Relaxed structures from a DFT study of interstitial H in amorphous In-Ga-Zn oxide (In:Ga:Zn = 1:4:1)

They can include metastable forms and reference structures, such as a clean host or a free molecule. Learned potentials proposed many of the starting structures, and made any amorphous part.

A periodic cell (Ga48HIn12O102Zn12, charge -1), relaxed in HSE06:
175
Lattice="12.821 0 0 0 12.821 0 0 0 12.821" pbc="T T T"
O 8.304 12.696 0.008
O 6.191 5.123 0.141
O 10.873 1.549 0.218
Ga 4.463 1.306 0.312
O 11.865 11.365 0.27
O 6.274 1.921 0.544
O 8.812 3.793 0.543
O 0.296 7.758 0.523
O 10.455 8.933 0.535
In 3.624 11.206 0.46
O 1.43 4.858 0.594
Ga 12.676 1.564 0.665
O 10.638 6.178 0.741
In 4.576 6.406 0.726
O 2.796 7.418 0.83
Ga 6.958 3.626 0.887
Zn 7.658 7.499 0.884
O 3.578 2.875 1.184
O 7.669 9.46 1.277
O 1.692 10.375 1.254
Ga 7.379 0.57 1.387
Ga 11.553 7.697 1.528
O 0.663 0.206 1.604
O 3.74 0.151 1.612
Ga 9.528 5.089 1.712
Ga 1.473 8.611 1.801
Ga 9.376 9.733 1.804
Zn 10.053 2.225 1.936
O 5.888 7.579 1.873
Ga 0.078 11.211 1.862
O 12.775 2.897 2.03
O 4.505 10.23 2.145
Ga 0.556 4.663 2.214
Ga 6.121 9.388 2.299
O 8.311 6.312 2.371
O 8.318 1.687 2.473
O 12.414 9.229 2.457
Zn 2.294 0.842 2.588
O 6.71 3.897 2.702
O 6.559 12.385 2.664
O 4.266 5.525 2.805
O 12.461 6.214 2.764
O 9.459 11.294 2.764
O 10.34 3.964 2.873
Zn 3.512 3.649 2.989
Zn 6.289 5.763 2.985
O 10.034 8.523 3.149
O 11.013 1.048 3.15
Ga 12.495 1.962 3.619
O 1.726 4.358 3.572
O 1.846 8.034 3.551
Zn 5.182 0.563 3.738
O 12.162 11.412 3.669
Ga 7.825 11.552 3.734
Ga 7.556 2.668 3.823
O 6.935 9.924 3.91
Ga 3.831 10.433 3.875
O 3.63 1.856 3.967
Ga 11.333 9.636 4.066
O 1.141 1.018 4.187
In 3.4 6.842 4.175
O 2.055 10.911 4.174
Ga 10.52 12.435 4.178
In 8.752 7.172 4.266
Ga 12.177 6.681 4.506
O 4.394 8.723 4.459
Ga 10.349 4.152 4.736
O 10.446 6.064 4.733
O 6.625 6.623 4.673
O 6.406 1.679 4.786
O 4.584 11.824 4.826
O 8.787 12.592 4.895
O 12.049 3.1 5.015
O 8.643 3.475 5.04
Ga 0.705 12.198 5.04
O 12.252 8.378 5.119
In 1.301 9.307 5.246
Zn 1.106 4.27 5.39
In 6.245 8.743 5.537
Ga 2.889 1.508 5.637
O 10.457 10.402 5.558
O 11.678 0.217 5.7
O 2.688 5.781 5.845
O 8.272 8.356 5.851
O 0.057 5.94 6.153
Ga 6.198 5.795 6.304
O 0.339 10.871 6.33
O 1.912 0.12 6.412
Zn 5.797 2.454 6.426
O 2.311 3.11 6.439
O 5.115 4.315 6.364
Ga 11.556 1.956 6.599
O 10.484 4.272 6.648
O 2.469 8.337 6.647
Ga 4.925 11.995 6.628
O 4.399 1.053 6.771
In 8.377 0.365 6.906
O 7.806 5.281 6.896
O 5.32 7.285 6.946
O 9.784 1.852 6.978
Ga 8.781 3.491 7.05
O 5.16 9.951 6.964
Ga 11.352 11.439 6.976
O 6.718 12.021 6.976
Ga 3.474 4.478 7.169
Ga 1.562 6.79 7.214
In 9.71 8.99 7.157
Ga 11.326 5.715 7.309
Ga 4.086 8.518 7.538
O 7.314 2.349 7.661
O 10.036 6.941 7.835
O 12.65 2.614 7.866
O 9.704 11.9 7.868
Ga 1.271 12.38 8.032
O 11.305 9.896 8.191
O 12.291 12.621 8.229
Zn 1.712 2.55 8.35
O 2.539 5.662 8.35
O 0.464 7.817 8.397
Ga 8.559 5.921 8.451
O 8.289 9.578 8.574
O 3.684 3.303 8.738
In 6.442 10.702 8.65
O 4.491 11.833 8.68
Zn 4.289 1.029 8.789
O 8.814 4.135 8.949
O 12.125 5.257 8.857
Ga 0.107 9.54 8.921
O 1.514 10.75 8.875
O 2.245 0.764 9.187
O 3.739 8.807 9.288
Ga 7.31 3.017 9.487
O 7.436 6.851 9.5
Ga 12.134 3.574 9.608
Ga 9.241 11.116 9.551
Ga 11.5 0.438 9.748
O 7.6 12.005 9.778
O 5.703 1.796 9.908
O 10.988 2.152 9.935
Zn 12.6 6.802 9.904
O 1.14 3.497 10.008
Ga 2.189 5.002 10.046
In 3.235 10.819 10.027
O 6.157 4.357 10.244
Ga 7.934 8.495 10.344
O 6.302 9.394 10.303
Ga 4.575 3.283 10.405
O 10.371 12.144 10.629
Ga 4.78 8.538 10.821
O 9.364 9.641 10.824
O 12.536 9.829 10.818
O 0.081 0.228 10.948
O 8.11 2.135 10.902
O 1.408 6.428 10.889
O 11.153 7.363 10.99
Ga 1.867 0.945 11.069
Ga 6.593 5.971 11.146
In 6.891 0.403 11.25
H 8.989 5.423 11.239
O 11.36 4.302 11.354
O 3.407 4.489 11.376
O 3.529 1.912 11.528
O 4.956 6.888 11.484
In 9.88 2.853 11.591
Ga 10.939 9.097 11.57
O 2.174 11.905 11.643
Ga 10.411 5.856 11.713
O 3.853 9.819 11.743
Ga 0.293 11.378 11.708
O 7.709 7.34 11.871
O 5.169 12.563 12.267
O 1.158 2.135 12.363
Ga 2.472 3.415 12.636
Zn 10.211 12.463 12.554
Ga 1.481 6.561 12.671

A periodic cell (Ga48HIn12O102Zn12, charge +1), relaxed in r2SCAN:
175
Lattice="12.821 0 0 0 12.821 0 0 0 12.821" pbc="T T T"
H 8.353 4.81 -0.001
O 8.313 12.681 0.001
O 5.95 4.924 0.146
O 10.851 1.602 0.185
Ga 4.425 1.253 0.292
O 11.844 11.366 0.251
O 6.227 1.841 0.541
O 0.245 7.777 0.51
O 10.427 8.951 0.486
In 3.625 11.175 0.457
Ga 12.684 1.6 0.605
O 8.569 4.011 0.585
O 1.466 4.877 0.617
In 4.499 6.352 0.752
O 2.771 7.455 0.767
O 10.583 6.259 0.907
Zn 7.652 7.328 0.887
Ga 6.716 3.538 1.067
O 7.655 9.279 1.15
O 3.529 2.813 1.218
O 1.665 10.384 1.2
Ga 7.406 0.558 1.389
O 0.682 0.241 1.54
O 3.755 0.109 1.623
Ga 11.531 7.761 1.573
Ga 1.462 8.62 1.78
Ga 9.323 9.71 1.751
Ga 0.085 11.259 1.841
Zn 10.089 2.141 1.947
Ga 9.556 5.117 1.892
O 5.903 7.477 1.854
O 12.764 2.908 1.997
O 4.513 10.161 2.115
Ga 0.596 4.656 2.238
Ga 6.121 9.296 2.243
O 8.257 1.873 2.353
Zn 2.324 0.911 2.534
O 8.234 6.222 2.5
O 12.418 9.244 2.453
O 9.43 11.274 2.69
O 6.579 12.392 2.664
O 4.212 5.524 2.816
O 12.509 6.205 2.775
O 6.47 3.826 2.859
O 10.335 3.872 2.886
Zn 3.549 3.639 3.023
O 11.031 1.003 3.143
Zn 6.221 5.746 3.085
O 10.036 8.509 3.104
O 1.822 8.041 3.541
Ga 12.512 1.961 3.58
O 1.738 4.297 3.606
O 12.203 11.428 3.64
Zn 5.222 0.57 3.734
Ga 7.827 11.513 3.717
O 6.973 9.855 3.83
Ga 3.837 10.421 3.841
Ga 7.545 2.664 3.877
O 3.709 1.862 3.959
Ga 11.348 9.638 4.021
O 1.181 1.041 4.148
O 2.059 10.901 4.135
In 3.371 6.843 4.2
Ga 10.541 12.381 4.183
In 8.745 7.185 4.297
Ga 12.21 6.684 4.501
O 4.381 8.719 4.471
O 10.464 6.057 4.694
O 6.594 6.654 4.729
Ga 10.358 4.15 4.758
O 4.605 11.816 4.768
O 8.793 12.615 4.819
O 6.511 1.579 4.878
O 12.032 3.099 4.981
Ga 0.768 12.197 4.989
O 8.606 3.568 5.05
O 12.213 8.387 5.141
In 1.299 9.308 5.249
Zn 1.09 4.254 5.413
In 6.239 8.769 5.54
O 10.483 10.488 5.475
Ga 2.914 1.522 5.601
O 11.703 0.217 5.673
O 8.289 8.408 5.845
O 2.681 5.794 5.877
O 0.063 5.948 6.16
O 0.369 10.905 6.327
O 1.963 0.11 6.372
Zn 5.784 2.477 6.421
O 2.347 3.116 6.416
O 5.131 4.333 6.357
Ga 6.198 5.824 6.361
Ga 11.55 1.926 6.516
Ga 4.907 12.01 6.57
O 10.482 4.316 6.672
O 2.443 8.354 6.697
In 8.336 0.426 6.808
O 4.414 1.062 6.756
O 9.784 1.895 6.935
O 5.12 9.982 6.945
O 6.714 12.021 6.896
O 7.81 5.34 6.992
O 5.374 7.325 7.045
Ga 11.39 11.504 6.96
Ga 8.779 3.54 7.069
In 9.794 9.045 7.059
Ga 3.483 4.499 7.168
Ga 11.321 5.795 7.277
Ga 1.546 6.8 7.258
Ga 4.079 8.531 7.556
O 7.318 2.388 7.653
O 12.731 2.617 7.693
O 10.044 7.011 7.85
O 9.72 11.983 7.796
Ga 1.315 12.336 7.982
O 11.322 9.956 8.167
O 12.34 12.663 8.22
Zn 1.803 2.505 8.297
O 2.547 5.674 8.375
O 0.387 7.778 8.433
O 8.301 9.672 8.416
Ga 8.628 5.938 8.522
In 6.407 10.79 8.608
O 3.714 3.283 8.709
O 4.488 11.858 8.677
Zn 4.309 1.04 8.773
O 12.065 5.268 8.847
Ga 0.117 9.53 8.912
O 1.542 10.72 8.859
O 8.824 4.148 9.027
O 2.253 0.747 9.171
Ga 12.2 3.521 9.267
O 3.789 8.786 9.326
Ga 7.287 2.999 9.474
Ga 9.261 11.271 9.479
Ga 11.574 0.464 9.748
O 7.598 12.085 9.712
O 7.684 6.888 9.776
O 5.702 1.813 9.912
O 11.1 2.215 9.892
O 1.123 3.482 9.913
Ga 2.115 5.019 10.046
Zn 12.428 6.788 9.961
Ga 8.05 8.68 9.989
In 3.254 10.822 10.044
O 6.14 4.382 10.175
O 6.394 9.428 10.264
Ga 4.551 3.3 10.398
O 10.351 12.264 10.61
Ga 4.881 8.569 10.825
O 9.35 9.763 10.756
O 12.536 9.863 10.802
O 8.082 2.141 10.918
O 1.264 6.401 10.891
O 10.942 7.463 10.948
O 0.086 0.248 11.003
Ga 1.871 0.971 11.047
Ga 6.644 5.815 11.226
In 6.862 0.4 11.255
O 3.385 4.549 11.355
O 10.849 4.58 11.408
O 3.525 1.951 11.523
In 9.887 2.828 11.472
Ga 10.926 9.22 11.551
O 2.197 11.919 11.639
O 5.315 7.038 11.656
O 3.899 9.795 11.748
Ga 0.339 11.38 11.735
Ga 10.153 6.142 11.911
O 8.255 6.236 12.214
O 5.11 12.529 12.192
O 1.14 2.213 12.297
Ga 2.49 3.438 12.647
Zn 10.219 12.469 12.56
Ga 1.421 6.569 12.668

A periodic cell (Ga48HIn12O102Zn12, charge +1), relaxed in HSE06:
175
Lattice="12.821 0 0 0 12.821 0 0 0 12.821" pbc="T T T"
H 8.338 4.816 0.012
O 8.311 12.704 0.011
O 10.854 1.612 0.18
O 5.932 4.952 0.165
O 11.857 11.377 0.245
Ga 4.429 1.254 0.286
In 3.626 11.173 0.448
O 0.255 7.76 0.52
O 10.438 8.97 0.481
Ga 12.684 1.608 0.604
O 6.219 1.865 0.56
O 8.542 4.032 0.607
O 1.465 4.866 0.62
In 4.506 6.384 0.768
O 2.771 7.447 0.755
O 10.559 6.283 0.921
Zn 7.652 7.334 0.901
Ga 6.695 3.562 1.077
O 3.538 2.821 1.207
O 7.666 9.285 1.163
O 1.672 10.383 1.208
Ga 7.398 0.584 1.391
O 0.669 0.251 1.547
O 3.723 0.106 1.581
Ga 11.534 7.771 1.565
Ga 1.461 8.621 1.777
Ga 9.335 9.708 1.756
Ga 0.091 11.264 1.831
Ga 9.542 5.128 1.896
O 5.902 7.498 1.86
Zn 10.089 2.151 1.953
O 12.746 2.907 1.998
O 4.523 10.177 2.116
Ga 0.592 4.648 2.239
Ga 6.128 9.313 2.242
O 8.257 1.881 2.365
O 12.421 9.241 2.444
Zn 2.321 0.899 2.54
O 8.235 6.238 2.518
O 9.433 11.266 2.698
O 6.589 12.413 2.67
O 4.209 5.548 2.83
O 12.514 6.191 2.785
O 6.469 3.843 2.867
O 10.323 3.887 2.888
Zn 3.545 3.642 3.013
O 11.023 0.998 3.144
Zn 6.218 5.763 3.099
O 10.046 8.512 3.104
O 1.843 8.055 3.533
Ga 12.506 1.95 3.576
O 1.731 4.271 3.598
O 12.206 11.419 3.631
Ga 7.83 11.515 3.708
Zn 5.237 0.575 3.769
O 6.96 9.871 3.833
Ga 3.85 10.422 3.844
Ga 7.544 2.681 3.877
O 3.696 1.845 3.959
Ga 11.361 9.636 4.018
O 1.167 1.03 4.147
In 3.371 6.858 4.206
O 2.076 10.9 4.152
Ga 10.543 12.373 4.178
In 8.757 7.192 4.301
Ga 12.205 6.682 4.501
O 4.386 8.721 4.479
O 10.463 6.061 4.701
O 6.61 6.659 4.743
Ga 10.353 4.151 4.757
O 4.615 11.811 4.781
O 8.797 12.589 4.83
O 6.511 1.606 4.881
O 12.017 3.088 4.972
Ga 0.769 12.192 4.988
O 8.608 3.569 5.054
O 12.243 8.388 5.119
In 1.313 9.31 5.245
Zn 1.104 4.261 5.407
In 6.244 8.765 5.535
O 10.496 10.472 5.477
Ga 2.917 1.518 5.607
O 11.695 0.205 5.67
O 8.295 8.427 5.824
O 2.677 5.802 5.869
O 0.059 5.951 6.162
O 0.376 10.902 6.317
O 1.953 0.118 6.375
Zn 5.79 2.48 6.44
O 2.354 3.117 6.415
O 5.129 4.343 6.371
Ga 6.198 5.829 6.367
Ga 11.543 1.918 6.495
Ga 4.92 12.01 6.577
O 10.477 4.315 6.667
O 2.445 8.357 6.696
In 8.357 0.414 6.805
O 4.412 1.057 6.761
O 9.782 1.891 6.927
O 5.144 9.984 6.945
O 6.715 12.054 6.936
O 7.798 5.334 7.005
O 5.372 7.332 7.035
Ga 11.395 11.491 6.953
Ga 8.779 3.537 7.071
In 9.781 9.05 7.058
Ga 3.481 4.501 7.168
Ga 11.313 5.792 7.271
Ga 1.546 6.804 7.256
Ga 4.087 8.542 7.547
O 7.326 2.388 7.662
O 12.729 2.594 7.675
O 10.034 7.01 7.829
O 9.723 11.971 7.8
Ga 1.309 12.333 7.979
O 11.328 9.938 8.143
O 12.337 12.647 8.218
Zn 1.81 2.497 8.294
O 2.537 5.668 8.366
O 0.394 7.77 8.445
O 8.293 9.672 8.405
Ga 8.629 5.934 8.521
In 6.409 10.796 8.616
O 3.714 3.289 8.708
O 4.484 11.838 8.681
Zn 4.312 1.021 8.782
O 12.023 5.255 8.851
Ga 0.112 9.522 8.906
O 1.534 10.715 8.853
O 8.822 4.147 9.022
O 2.252 0.74 9.169
Ga 12.205 3.506 9.23
O 3.794 8.788 9.317
Ga 7.29 3 9.478
Ga 9.26 11.272 9.484
Ga 11.576 0.461 9.741
O 7.597 12.061 9.74
O 7.698 6.885 9.78
O 5.705 1.812 9.914
O 11.111 2.212 9.887
O 1.115 3.485 9.888
Ga 2.118 5.008 10.037
Zn 12.43 6.764 9.965
Ga 8.045 8.677 9.969
In 3.241 10.807 10.031
O 6.146 4.373 10.203
O 6.393 9.417 10.244
Ga 4.55 3.292 10.392
O 10.353 12.267 10.605
O 9.358 9.746 10.729
Ga 4.882 8.573 10.817
O 12.524 9.86 10.793
O 8.092 2.135 10.91
O 1.263 6.375 10.898
O 0.092 0.242 10.986
Ga 1.875 0.956 11.047
O 10.945 7.445 10.961
Ga 6.633 5.82 11.237
In 6.875 0.4 11.259
O 3.377 4.523 11.341
O 3.526 1.934 11.519
In 9.895 2.816 11.454
O 10.811 4.574 11.453
Ga 10.921 9.204 11.538
O 2.189 11.901 11.622
O 5.307 7.046 11.654
O 3.915 9.816 11.732
Ga 0.329 11.378 11.718
Ga 10.133 6.143 11.927
O 8.24 6.244 12.221
O 5.142 12.54 12.208
O 1.144 2.203 12.293
Ga 2.491 3.43 12.643
Zn 10.221 12.486 12.554
Ga 1.424 6.553 12.671

A periodic cell (Ga48HIn12O102Zn12, charge +1), relaxed in r2SCAN:
175
Lattice="12.821 0 0 0 12.821 0 0 0 12.821" pbc="T T T"
O 6.054 4.941 0.118
O 10.896 1.554 0.236
Ga 4.451 1.296 0.329
O 11.842 11.352 0.287
O 8.768 3.771 0.527
O 0.268 7.779 0.515
O 10.421 8.919 0.493
In 3.655 11.2 0.458
O 6.27 1.864 0.563
O 1.398 4.867 0.579
Ga 12.709 1.578 0.696
In 4.552 6.342 0.71
O 10.671 6.173 0.789
O 2.798 7.42 0.808
Zn 7.698 7.386 0.816
Ga 6.93 3.562 0.944
O 7.669 9.343 1.139
O 3.526 2.835 1.206
O 1.659 10.383 1.157
Ga 7.397 0.537 1.399
Ga 11.534 7.714 1.55
O 0.7 0.195 1.593
O 3.775 0.137 1.661
Ga 9.51 5.069 1.689
O 5.942 7.504 1.792
Ga 1.472 8.626 1.769
Ga 9.339 9.709 1.763
Zn 10.071 2.207 1.936
Ga 0.072 11.218 1.875
O 0.072 2.905 2.056
O 4.497 10.156 2.114
Ga 0.586 4.7 2.242
Ga 6.126 9.315 2.214
O 8.3 6.256 2.405
O 12.41 9.273 2.44
O 8.35 1.65 2.49
Zn 2.307 0.894 2.575
O 9.438 11.282 2.711
O 6.542 12.355 2.655
O 6.73 3.851 2.761
O 10.332 3.947 2.828
O 4.317 5.492 2.761
O 12.442 6.235 2.77
Zn 3.55 3.654 2.989
Zn 6.303 5.732 2.989
O 10.043 8.488 3.099
O 11.047 1.126 3.217
O 1.803 8.034 3.525
O 1.852 4.589 3.56
Zn 5.179 0.578 3.707
Ga 12.521 2.061 3.688
O 12.146 11.443 3.671
Ga 7.807 11.519 3.719
O 6.955 9.857 3.821
Ga 3.822 10.4 3.844
Ga 7.627 2.641 3.863
O 3.65 1.901 3.974
Ga 11.326 9.637 4.016
In 3.31 6.743 4.102
O 2.025 10.903 4.137
Ga 10.507 12.459 4.128
O 1.157 1.054 4.212
In 8.747 7.137 4.262
Ga 12.195 6.702 4.507
O 4.331 8.68 4.455
Ga 10.453 4.16 4.677
O 6.588 6.607 4.672
O 6.47 1.632 4.815
O 10.466 6.062 4.831
O 4.553 11.826 4.765
O 12.192 3.432 4.856
O 8.787 12.579 4.86
Ga 0.73 12.185 5.013
O 8.764 3.462 5.075
O 12.222 8.409 5.123
In 1.307 9.293 5.249
Zn 1.124 4.34 5.361
In 6.204 8.73 5.489
O 10.426 10.383 5.507
Ga 2.826 1.552 5.616
O 11.658 0.15 5.704
O 8.241 8.347 5.814
O 2.696 5.811 5.894
O 0.084 6.047 6.184
Ga 6.187 5.796 6.308
O 1.885 0.129 6.414
Zn 5.744 2.46 6.38
O 5.104 4.317 6.399
O 0.336 10.885 6.361
O 2.252 3.137 6.464
Ga 4.855 12.021 6.569
O 4.349 1.08 6.737
O 2.446 8.393 6.722
In 8.306 0.409 6.842
O 10.601 4.339 6.76
O 7.842 5.306 6.872
O 5.122 9.974 6.93
Ga 11.337 11.373 6.906
O 6.661 12.05 6.899
Ga 8.766 3.499 7.046
O 5.391 7.303 7.021
In 9.712 9.02 7.048
Ga 11.536 1.442 7.052
O 9.78 1.864 7.061
H 11.33 3.722 7.099
Ga 3.451 4.495 7.2
Ga 11.376 5.963 7.309
Ga 1.568 6.834 7.265
Ga 4.102 8.514 7.541
O 7.285 2.37 7.608
O 12.467 2.824 7.758
O 9.989 7.029 7.832
O 9.725 11.973 7.793
Ga 1.274 12.401 8.039
O 12.256 0.027 8.222
O 11.271 9.952 8.21
Zn 1.567 2.642 8.35
O 2.544 5.708 8.39
Ga 8.569 5.925 8.448
O 0.379 7.83 8.413
O 8.268 9.677 8.41
In 6.371 10.794 8.598
Zn 4.21 1.093 8.746
O 4.419 11.877 8.651
O 3.603 3.317 8.766
O 8.795 4.141 8.947
O 12.089 5.367 8.86
Ga 0.08 9.556 8.939
O 1.457 10.802 8.924
O 2.16 0.857 9.173
O 3.78 8.785 9.31
Ga 7.259 2.981 9.439
Ga 9.248 11.233 9.476
Ga 11.99 3.735 9.67
O 7.614 6.873 9.673
O 7.589 12.076 9.693
Ga 11.544 0.465 9.908
O 5.657 1.809 9.869
O 11.048 2.194 10.037
O 1.005 3.586 10.008
Zn 12.517 6.868 9.989
Ga 8.015 8.643 9.972
In 3.24 10.794 10.035
Ga 2.134 5.04 10.061
O 6.144 4.369 10.169
O 6.374 9.425 10.251
Ga 4.543 3.303 10.408
O 10.338 12.182 10.65
O 9.324 9.712 10.741
Ga 4.872 8.549 10.818
O 12.529 9.834 10.838
O 8.064 2.106 10.852
O 1.35 6.479 10.891
O 10.97 7.443 10.922
O 0.119 0.161 11.019
Ga 1.879 0.946 11.081
In 6.855 0.398 11.241
O 10.868 4.524 11.207
Ga 6.705 5.79 11.242
O 3.384 4.549 11.385
O 3.521 1.946 11.54
Ga 10.896 9.182 11.548
In 9.79 2.806 11.644
O 5.316 7.004 11.61
O 3.908 9.791 11.746
O 2.232 11.908 11.651
Ga 10.144 6.09 11.823
Ga 0.374 11.317 11.807
O 8.305 6.393 12.107
O 5.129 12.556 12.236
O 1.125 2.17 12.323
Ga 2.458 3.43 12.646
Zn 10.217 12.433 12.612
Ga 1.452 6.573 12.677
O 8.317 12.701 12.812

A periodic cell (Ga48HIn12O102Zn12, charge +1), relaxed in HSE06:
175
Lattice="12.821 0 0 0 12.821 0 0 0 12.821" pbc="T T T"
O 8.312 12.716 0.003
O 6.051 4.967 0.139
O 10.894 1.564 0.237
Ga 4.452 1.297 0.32
O 11.855 11.359 0.277
In 3.655 11.198 0.447
O 8.757 3.783 0.527
O 0.283 7.762 0.528
O 10.435 8.931 0.489
O 6.263 1.883 0.579
O 1.401 4.859 0.582
Ga 12.708 1.58 0.695
In 4.564 6.368 0.725
O 10.658 6.184 0.796
O 2.806 7.413 0.792
Zn 7.701 7.385 0.824
Ga 6.922 3.577 0.951
O 3.545 2.85 1.192
O 7.681 9.342 1.151
O 1.676 10.379 1.179
Ga 7.388 0.559 1.402
Ga 11.542 7.717 1.543
O 3.738 0.134 1.611
O 0.68 0.199 1.604
Ga 9.502 5.072 1.691
O 5.945 7.518 1.798
Ga 1.479 8.622 1.768
Ga 9.351 9.701 1.766
Zn 10.074 2.206 1.949
Ga 0.079 11.214 1.863
O 0.046 2.905 2.053
O 4.513 10.176 2.113
Ga 0.584 4.691 2.241
Ga 6.135 9.326 2.214
O 8.305 6.264 2.414
O 12.413 9.272 2.429
O 8.344 1.668 2.492
Zn 2.303 0.866 2.584
O 9.443 11.271 2.715
O 6.552 12.38 2.668
O 6.736 3.867 2.765
O 10.317 3.953 2.83
O 4.309 5.517 2.778
O 12.45 6.226 2.776
Zn 3.542 3.654 2.978
Zn 6.298 5.744 3
O 10.055 8.485 3.098
O 11.041 1.123 3.232
O 1.83 8.044 3.519
O 1.843 4.55 3.553
Ga 12.52 2.056 3.684
O 12.148 11.433 3.668
Ga 7.813 11.517 3.707
Zn 5.202 0.588 3.755
O 6.946 9.87 3.823
Ga 3.837 10.406 3.844
Ga 7.632 2.661 3.864
O 3.64 1.881 3.975
Ga 11.338 9.633 4.011
In 3.324 6.766 4.117
Ga 10.512 12.449 4.129
O 1.145 1.045 4.216
O 2.044 10.904 4.158
In 8.757 7.139 4.261
Ga 12.19 6.698 4.507
O 4.345 8.688 4.459
Ga 10.453 4.158 4.676
O 6.603 6.608 4.683
O 6.479 1.664 4.827
O 12.186 3.429 4.846
O 10.464 6.06 4.829
O 4.565 11.822 4.781
O 8.792 12.556 4.864
Ga 0.73 12.18 5.017
O 8.769 3.466 5.082
O 12.252 8.408 5.097
In 1.319 9.295 5.242
Zn 1.124 4.334 5.354
In 6.214 8.729 5.486
O 10.436 10.36 5.508
Ga 2.825 1.548 5.622
O 11.65 0.135 5.709
O 8.248 8.36 5.792
O 2.688 5.817 5.882
O 0.075 6.052 6.187
Ga 6.185 5.8 6.313
O 1.871 0.138 6.42
Zn 5.747 2.466 6.403
O 5.098 4.328 6.412
O 0.337 10.88 6.351
O 2.252 3.136 6.463
Ga 4.865 12.019 6.58
O 4.347 1.076 6.74
O 2.45 8.392 6.713
In 8.32 0.398 6.833
O 10.601 4.33 6.759
O 7.827 5.3 6.886
O 5.145 9.975 6.932
Ga 11.338 11.359 6.896
O 6.66 12.078 6.935
Ga 8.762 3.494 7.05
O 5.387 7.311 7.007
In 9.701 9.02 7.046
Ga 11.525 1.429 7.052
O 9.773 1.855 7.054
H 11.324 3.713 7.096
Ga 3.441 4.497 7.196
Ga 11.369 5.953 7.306
Ga 1.565 6.839 7.259
Ga 4.108 8.525 7.531
O 7.291 2.37 7.62
O 12.451 2.811 7.756
O 9.98 7.024 7.808
O 9.726 11.965 7.794
Ga 1.265 12.408 8.043
O 12.249 0.027 8.224
O 11.274 9.94 8.188
Zn 1.554 2.642 8.349
O 2.524 5.7 8.378
Ga 8.568 5.922 8.446
O 0.393 7.832 8.422
O 8.263 9.68 8.399
In 6.374 10.801 8.606
O 4.415 11.86 8.652
Zn 4.208 1.079 8.753
O 3.593 3.329 8.768
O 8.79 4.141 8.942
O 12.057 5.364 8.864
Ga 0.074 9.556 8.93
O 1.449 10.805 8.917
O 2.157 0.855 9.174
O 3.786 8.788 9.301
Ga 7.261 2.982 9.446
Ga 9.248 11.235 9.477
Ga 11.977 3.733 9.671
O 7.628 6.874 9.674
O 7.588 12.055 9.72
Ga 11.539 0.474 9.905
O 5.655 1.813 9.867
O 11.038 2.197 10.047
O 0.988 3.59 9.999
Zn 12.523 6.859 9.988
Ga 8.011 8.644 9.953
In 3.226 10.782 10.02
Ga 2.132 5.028 10.051
O 6.149 4.362 10.194
O 6.372 9.417 10.23
Ga 4.54 3.3 10.399
O 10.341 12.183 10.645
O 9.332 9.699 10.716
Ga 4.874 8.554 10.81
O 12.516 9.834 10.825
O 8.066 2.104 10.855
O 1.349 6.455 10.896
O 10.977 7.431 10.934
O 0.119 0.167 11.004
Ga 1.883 0.937 11.083
In 6.865 0.396 11.246
O 10.846 4.52 11.213
Ga 6.699 5.795 11.251
O 3.374 4.528 11.37
O 3.521 1.933 11.534
Ga 10.891 9.17 11.538
O 5.316 7.015 11.614
O 2.218 11.891 11.633
In 9.781 2.808 11.652
O 3.921 9.812 11.727
Ga 10.138 6.088 11.831
Ga 0.357 11.323 11.779
O 8.3 6.396 12.107
O 5.155 12.565 12.243
O 1.134 2.159 12.328
Ga 2.461 3.425 12.644
Zn 10.216 12.448 12.604
Ga 1.46 6.559 12.678
